Relaxed structures from a DFT study of these cases:
- HfCl4 adsorbed on a full inhibitor layer of ethanol (bound by EtOH + OH* → C2H5O* + H2O; 5.6 per nm²) on Cu2O(100) with 5.6 bridging OH per nm² (a model of copper's native oxide)
- the reaction [C2H5O]* + HfCl4 → Cl* + [C2H5O]HfCl3 at a full inhibitor layer of ethanol (bound by EtOH + OH* → C2H5O* + H2O; 5.6 per nm²) on Cu2O(100) with 5.6 bridging OH per nm² (a model of copper's native oxide)
- HfCl4 adsorbed on a full inhibitor layer of ethanol (bound by EtOH + OH* → C2H5O* + H2O; 5.6 per nm²), less one molecule per cell, on Cu2O(100) with 5.6 bridging OH per nm² (a model of copper's native oxide)
- the reaction HfCl4 → HfCl3* + Cl* at a full inhibitor layer of ethanol (bound by EtOH + OH* → C2H5O* + H2O; 5.6 per nm²), less one molecule per cell, on Cu2O(100) with 5.6 bridging OH per nm² (a model of copper's native oxide)
- the reaction [C2H5O]* + HfCl4 → Cl* + [C2H5O]HfCl3 at a full inhibitor layer of ethanol (bound by EtOH + OH* → C2H5O* + H2O; 5.6 per nm²), less one molecule per cell, on Cu2O(100) with 5.6 bridging OH per nm² (a model of copper's native oxide)
- the reaction O-H* + HfCl4 → O-HfCl3* + HCl at a full inhibitor layer of ethanol (bound by EtOH + OH* → C2H5O* + H2O; 5.6 per nm²), less one molecule per cell, on Cu2O(100) with 5.6 bridging OH per nm² (a model of copper's native oxide)

They can include metastable forms and reference structures, such as a clean host or a free molecule. Learned potentials proposed many of the starting structures, and made any amorphous part.

A slab (C14Cu64H44O40), relaxed in r2SCAN+rVV10 with the first 56 atoms held:
162
Lattice="11.9648 0 0 0 11.9648 0 0 0 25" pbc="T T F"
H 2.984 0.804 6.008
H 8.967 0.816 6.012
H 5.975 3.802 6.002
H 11.955 3.81 6.005
H 2.991 6.791 6.003
H 8.97 6.787 6
H 5.982 9.79 6.003
H 11.963 9.783 6.015
O 5.976 2.989 6.521
O 11.957 2.994 6.521
O 2.989 5.976 6.522
O 8.971 5.975 6.521
O 5.98 8.975 6.521
O 11.962 8.967 6.53
O 2.984 11.954 6.526
O 8.966 11.963 6.525
Cu 1.565 0.014 7.71
Cu 4.402 0.014 7.711
Cu 7.549 0.019 7.712
Cu 10.384 0.017 7.71
Cu 1.411 3.013 7.706
Cu 4.558 3.011 7.706
Cu 7.394 3.013 7.707
Cu 10.54 3.014 7.707
Cu 1.57 6.001 7.707
Cu 4.406 5.999 7.708
Cu 7.552 5.999 7.706
Cu 10.388 6.001 7.708
Cu 1.416 8.988 7.714
Cu 4.563 8.997 7.707
Cu 7.397 8.995 7.708
Cu 10.542 8.988 7.713
O 5.975 0.001 8.656
O 2.984 2.989 8.651
O 8.967 2.991 8.653
O 5.98 5.982 8.652
O 11.962 5.983 8.652
O 2.992 8.972 8.655
O 8.968 8.971 8.656
O 11.957 11.963 8.655
Cu 2.983 1.487 9.713
Cu 5.978 1.505 9.71
Cu 8.969 1.488 9.714
Cu 11.959 1.503 9.708
Cu 2.985 4.491 9.708
Cu 5.98 4.481 9.716
Cu 8.97 4.493 9.71
Cu 11.96 4.482 9.714
Cu 2.989 7.469 9.715
Cu 5.978 7.486 9.708
Cu 8.969 7.469 9.718
Cu 11.961 7.485 9.71
Cu 2.986 10.476 9.71
Cu 5.977 10.463 9.717
Cu 8.969 10.476 9.71
Cu 11.958 10.46 9.715
O 2.976 -0.001 10.785
O 5.981 2.99 10.799
O 11.936 2.991 10.793
O 2.99 5.978 10.792
O 8.964 5.976 10.793
O 5.968 8.968 10.782
O 11.953 8.97 10.788
O 8.994 11.962 10.786
Cu 4.486 11.961 11.83
Cu 1.5 0.015 11.875
Cu 1.453 3.012 11.886
Cu 4.476 3 11.865
Cu 7.456 2.957 11.907
Cu 10.455 2.975 11.887
Cu 4.472 5.937 11.882
Cu 7.48 5.928 11.876
Cu 1.501 5.991 11.871
Cu 10.444 5.986 11.885
Cu 7.454 8.944 11.854
Cu 1.47 8.99 11.87
Cu 4.479 8.982 11.852
Cu 10.472 8.954 11.869
Cu 7.507 11.957 11.856
Cu 10.465 11.963 11.886
O 0.005 0.016 12.937
O 2.968 3.033 12.927
O 5.982 5.888 12.938
O 11.96 6.012 12.925
O 8.959 8.932 12.902
O 2.981 9.021 12.908
O 5.992 11.949 12.883
O 8.964 2.934 12.968
Cu 5.886 1.567 13.808
Cu 11.904 4.42 13.84
Cu 3.008 7.428 13.818
Cu 8.898 7.353 13.834
Cu 5.944 7.495 13.827
Cu 5.963 10.372 13.828
Cu 8.931 10.512 13.832
Cu 9.025 1.359 13.921
Cu 3.062 1.452 13.861
Cu 11.935 1.585 13.887
Cu 5.96 4.342 13.933
Cu 8.954 4.525 13.893
Cu 3.037 4.599 13.896
Cu 0.05 7.583 13.882
Cu 0.021 10.397 13.86
Cu 3.052 10.595 13.851
O 2.944 6.048 15.046
O 5.849 8.932 14.986
O 3.086 0.036 15.058
O 5.823 2.906 15.092
O 11.859 3.015 15.052
O 8.838 5.962 15.056
O 11.949 9.002 15.07
O 8.883 11.879 15.075
H 3.938 0.029 15.514
H 1.884 3.248 15.627
H 10.81 6.216 15.686
H 7.791 3.025 15.786
H 7.754 8.892 15.836
H 1.955 9.123 15.752
H 4.864 6.058 15.865
H 10.809 11.845 15.881
C 6.798 2.7 16.128
C 0.889 3.12 16.08
C 9.801 6.094 16.11
C 6.694 8.919 16.138
C 0.926 9.086 16.145
C 3.815 6.193 16.174
C 9.764 11.703 16.193
H 6.866 1.625 16.322
H 1.125 1.008 16.413
H 6.676 11.044 16.437
H 10.044 3.993 16.482
H 0.973 6.978 16.547
H 3.719 7.221 16.545
H 9.671 10.666 16.539
H 0.677 4.032 16.65
H 9.568 7.016 16.657
H 6.491 7.996 16.696
H 0.75 10.031 16.673
H 3.57 4.181 16.883
H 9.515 1.732 16.967
C 0.89 1.911 16.983
C 9.775 4.899 17.033
C 6.423 10.136 16.994
C 0.772 7.91 17.082
H 6.344 4.509 17.201
C 9.409 0.699 17.306
C 3.45 5.201 17.253
H 5.368 10.172 17.278
C 6.404 3.433 17.386
H 11.887 1.792 17.469
H 8.785 4.772 17.472
H 11.726 7.874 17.493
H 8.382 0.542 17.637
H 2.417 5.343 17.572
H 5.434 3.087 17.746
H 1.655 2.027 17.756
H 10.498 5.035 17.841
H 1.481 7.989 17.91
H 7.028 10.113 17.904
H 4.102 5.328 18.12
H 10.072 0.546 18.161
H 7.145 3.257 18.17

A slab (C14Cl4Cu64H44HfO40), relaxed in r2SCAN+rVV10 with the first 56 atoms held:
167
Lattice="11.9648 0 0 0 11.9648 0 0 0 30" pbc="T T F"
H 2.984 0.804 6.008
H 8.967 0.816 6.012
H 5.975 3.802 6.002
H 11.955 3.81 6.005
H 2.991 6.791 6.003
H 8.97 6.787 6
H 5.982 9.79 6.003
H 11.963 9.783 6.015
O 5.976 2.989 6.521
O 11.957 2.994 6.521
O 2.989 5.976 6.522
O 8.971 5.975 6.521
O 5.98 8.975 6.521
O 11.962 8.967 6.53
O 2.984 11.954 6.526
O 8.966 11.963 6.525
Cu 1.565 0.014 7.71
Cu 4.402 0.014 7.711
Cu 7.549 0.019 7.712
Cu 10.384 0.017 7.71
Cu 1.411 3.013 7.706
Cu 4.558 3.011 7.706
Cu 7.394 3.013 7.707
Cu 10.54 3.014 7.707
Cu 1.57 6.001 7.707
Cu 4.406 5.999 7.709
Cu 7.552 5.999 7.706
Cu 10.388 6.001 7.708
Cu 1.416 8.988 7.714
Cu 4.563 8.997 7.707
Cu 7.397 8.995 7.708
Cu 10.542 8.988 7.713
O 5.975 0.001 8.656
O 2.984 2.989 8.651
O 8.967 2.991 8.653
O 5.98 5.982 8.652
O 11.962 5.983 8.652
O 2.992 8.972 8.655
O 8.968 8.971 8.656
O 11.957 11.963 8.655
Cu 2.983 1.487 9.713
Cu 5.978 1.505 9.71
Cu 8.969 1.488 9.714
Cu 11.959 1.503 9.708
Cu 2.985 4.491 9.708
Cu 5.98 4.481 9.716
Cu 8.97 4.493 9.71
Cu 11.96 4.482 9.714
Cu 2.989 7.469 9.715
Cu 5.978 7.486 9.708
Cu 8.969 7.469 9.718
Cu 11.961 7.485 9.71
Cu 2.986 10.476 9.71
Cu 5.977 10.463 9.717
Cu 8.969 10.476 9.71
Cu 11.958 10.46 9.715
O 0.013 2.991 10.787
O 5.953 2.99 10.788
O 3.13 5.981 10.797
O 8.908 5.978 10.801
O 5.997 8.972 10.771
O 11.848 8.968 10.785
O 2.986 11.962 10.784
O 8.941 11.957 10.784
Cu 10.472 2.93 11.847
Cu 1.594 5.98 11.81
Cu 10.447 5.959 11.825
Cu 1.393 8.966 11.838
Cu 1.463 11.96 11.816
Cu 7.422 2.914 11.894
Cu 1.492 3.014 11.891
Cu 4.482 2.988 11.898
Cu 4.592 5.87 11.943
Cu 10.364 8.921 11.888
Cu 4.526 9.004 11.861
Cu 7.456 11.941 11.863
Cu 10.43 11.937 11.861
Cu 4.483 11.953 11.854
Cu 7.484 5.87 11.974
Cu 7.344 8.919 12.009
O 0.049 5.982 12.8
O 2.957 9.016 12.797
O 8.959 2.844 12.892
O 5.97 11.865 12.908
O 11.944 11.934 12.893
O 2.988 3.052 12.965
O 8.879 8.829 12.983
O 6.04 5.84 13.113
Cu 5.779 7.679 13.549
Cu 11.948 4.398 13.745
Cu 5.828 10.071 13.714
Cu 0.019 1.55 13.846
Cu 5.815 1.48 13.824
Cu 3.149 7.496 13.798
Cu 11.942 7.516 13.811
Cu 11.883 10.325 13.784
Cu 2.819 10.556 13.786
Cu 9.074 1.316 13.901
Cu 2.871 1.455 13.866
Cu 9.084 4.39 13.861
Cu 3.094 4.625 13.916
Cu 9.106 7.224 13.868
Cu 9.028 10.433 13.866
Cu 5.916 4.249 14.014
O 2.506 11.963 14.919
O 11.91 3.012 14.974
O 9.116 5.798 15.043
O 3.03 6.118 15.001
O 11.829 8.922 14.994
O 9.062 11.843 15.045
O 5.73 2.792 15.126
H 6.761 8.023 15.446
H 1.919 3.166 15.629
H 1.849 9.09 15.636
H 11.088 5.718 15.708
H 3.019 11.871 15.74
H 10.954 0.238 15.846
H 7.699 2.824 15.821
H 4.9 6.144 15.926
Cl 5.549 10.731 15.851
C 0.897 3.159 16.041
H 9.147 8.508 16.019
C 10.065 5.755 16.116
C 0.83 9.06 16.058
C 9.991 11.764 16.143
C 6.696 2.543 16.171
C 3.837 6.244 16.188
H 6.709 1.465 16.368
H 10.172 10.708 16.367
H 9.954 3.64 16.455
H 0.73 4.142 16.495
C 7.123 7.881 16.499
H 0.662 10.03 16.535
H 0.962 1.089 16.623
H 7.347 6.814 16.603
H 0.912 6.977 16.573
H 3.688 7.257 16.577
H 8.078 9.797 16.591
H 9.977 6.688 16.678
C 8.345 8.747 16.725
H 3.591 4.215 16.843
C 9.812 4.569 17.012
H 9.283 1.568 17.148
C 0.763 2.065 17.07
C 0.718 7.938 17.057
H 6.304 4.376 17.237
C 3.445 5.227 17.226
C 9.421 0.503 17.35
C 6.333 3.298 17.424
H 8.797 4.601 17.411
O 6.104 8.235 17.381
H 11.73 2.065 17.508
H 2.403 5.356 17.52
H 11.688 7.918 17.507
H 8.455 0.073 17.622
H 8.72 8.612 17.742
H 5.358 2.982 17.794
H 1.492 2.218 17.87
H 10.512 4.575 17.852
H 1.452 8.08 17.854
Cl 3.027 10.972 17.899
H 4.065 5.355 18.115
H 10.095 0.398 18.202
H 7.071 3.101 18.205
Hf 5.037 9.626 18.152
Cl 6.501 10.882 19.449
Cl 3.92 8.165 19.629

A slab (C12ClCu64H39O39), relaxed in r2SCAN+rVV10 with the first 56 atoms held:
155
Lattice="11.9648 0 0 0 11.9648 0 0 0 30" pbc="T T F"
H 2.984 0.804 6.008
H 8.967 0.816 6.012
H 5.975 3.802 6.002
H 11.955 3.81 6.005
H 2.991 6.791 6.003
H 8.97 6.787 6
H 5.982 9.79 6.003
H 11.963 9.783 6.015
O 5.976 2.989 6.521
O 11.957 2.994 6.521
O 2.989 5.976 6.522
O 8.971 5.975 6.521
O 5.98 8.975 6.521
O 11.962 8.967 6.53
O 2.984 11.954 6.526
O 8.966 11.963 6.525
Cu 1.565 0.014 7.71
Cu 4.402 0.014 7.711
Cu 7.549 0.019 7.712
Cu 10.384 0.017 7.71
Cu 1.411 3.013 7.706
Cu 4.558 3.011 7.706
Cu 7.394 3.013 7.707
Cu 10.54 3.014 7.707
Cu 1.57 6.001 7.707
Cu 4.406 5.999 7.709
Cu 7.552 5.999 7.706
Cu 10.388 6.001 7.708
Cu 1.416 8.988 7.714
Cu 4.563 8.997 7.707
Cu 7.397 8.995 7.708
Cu 10.542 8.988 7.713
O 5.975 0.001 8.656
O 2.984 2.989 8.651
O 8.967 2.991 8.653
O 5.98 5.982 8.652
O 11.962 5.983 8.652
O 2.992 8.972 8.655
O 8.968 8.971 8.656
O 11.957 11.963 8.655
Cu 2.983 1.487 9.713
Cu 5.978 1.505 9.71
Cu 8.969 1.488 9.714
Cu 11.959 1.503 9.708
Cu 2.985 4.491 9.708
Cu 5.98 4.481 9.716
Cu 8.97 4.493 9.71
Cu 11.96 4.482 9.714
Cu 2.989 7.469 9.715
Cu 5.978 7.486 9.708
Cu 8.969 7.469 9.718
Cu 11.961 7.485 9.71
Cu 2.986 10.476 9.71
Cu 5.977 10.463 9.717
Cu 8.969 10.476 9.71
Cu 11.958 10.46 9.715
O 5.976 2.991 10.794
O 11.938 2.99 10.79
O 3.008 5.978 10.794
O 8.931 5.976 10.795
O 0.008 8.97 10.787
O 5.971 8.969 10.785
O 2.987 11.963 10.785
O 8.983 11.961 10.786
Cu 4.493 11.947 11.835
Cu 1.506 0.007 11.867
Cu 1.455 3.007 11.879
Cu 4.476 3.002 11.861
Cu 7.448 2.957 11.901
Cu 10.448 2.972 11.873
Cu 1.506 5.986 11.858
Cu 4.479 5.963 11.905
Cu 7.452 5.953 11.894
Cu 10.427 5.984 11.87
Cu 7.439 8.939 11.88
Cu 10.482 8.946 11.854
Cu 1.493 8.98 11.867
Cu 4.518 8.972 11.901
Cu 7.496 11.946 11.859
Cu 10.461 11.952 11.877
O 0.008 0.002 12.922
O 2.97 3.023 12.92
O 11.953 6.008 12.896
O 8.969 8.92 12.888
O 2.997 8.996 12.922
O 5.99 11.903 12.897
O 8.959 2.929 12.952
O 5.971 5.975 12.985
Cu 5.882 1.553 13.768
Cu 11.887 4.419 13.817
Cu 2.967 7.409 13.841
Cu 8.902 7.354 13.839
Cu 6.027 7.645 13.833
Cu 6.027 10.278 13.817
Cu 8.945 10.498 13.819
Cu 3.059 1.445 13.856
Cu 9.028 1.358 13.909
Cu 11.916 1.574 13.868
Cu 5.951 4.388 13.917
Cu 8.957 4.516 13.881
Cu 3.016 4.585 13.893
Cu 0.048 7.567 13.871
Cu 0.026 10.389 13.853
Cu 3.033 10.577 13.854
O 3.055 0.025 15.047
O 5.819 2.915 15.028
O 11.825 3.01 15.023
O 8.843 5.951 15.04
O 8.889 11.872 15.047
O 2.895 6.02 15.053
O 11.952 8.988 15.053
H 3.885 0.012 15.539
Cl 6.022 8.984 15.538
H 1.84 3.233 15.631
H 10.807 6.186 15.699
H 7.774 3.031 15.756
H 1.953 9.1 15.754
H 4.811 5.999 15.884
H 10.797 11.893 15.893
C 6.777 2.703 16.081
C 0.837 3.11 16.068
C 9.791 6.074 16.109
C 0.92 9.07 16.139
C 3.764 6.145 16.19
C 9.754 11.687 16.177
H 6.842 1.626 16.268
H 1.066 0.997 16.404
H 10.004 3.969 16.481
H 0.952 6.965 16.549
H 9.702 10.634 16.475
H 0.619 4.022 16.634
H 3.68 7.169 16.568
H 9.555 6.996 16.652
H 0.744 10.019 16.659
H 3.491 4.131 16.888
H 9.387 1.666 17.03
C 0.815 1.899 16.969
C 9.737 4.877 17.029
C 0.753 7.9 17.079
H 6.298 4.504 17.157
C 9.327 0.614 17.319
C 6.361 3.428 17.337
C 3.381 5.151 17.26
H 11.799 1.778 17.429
H 8.74 4.763 17.452
H 11.705 7.871 17.485
H 8.3 0.39 17.614
H 2.347 5.303 17.574
H 5.389 3.074 17.68
H 1.558 2.014 17.763
H 10.449 5.003 17.849
H 1.459 7.979 17.91
H 7.091 3.25 18.13
H 4.029 5.268 18.131
H 9.974 0.456 18.185

A molecule (C2Cl3H5HfO), relaxed in r2SCAN+rVV10:
12
C2Cl3H5HfO
C 1.759 -0.58 0.189
C 0.532 -0.953 -0.613
O -0.549 -0.097 -0.296
H 2.587 -1.241 -0.071
H 1.564 -0.676 1.257
H 2.058 0.447 -0.021
H 0.721 -0.869 -1.686
H 0.219 -1.979 -0.402
Hf -1.843 1.124 0.248
Cl -0.775 3.114 0.798
Cl -3.333 1.459 -1.505
Cl -2.94 0.25 2.102
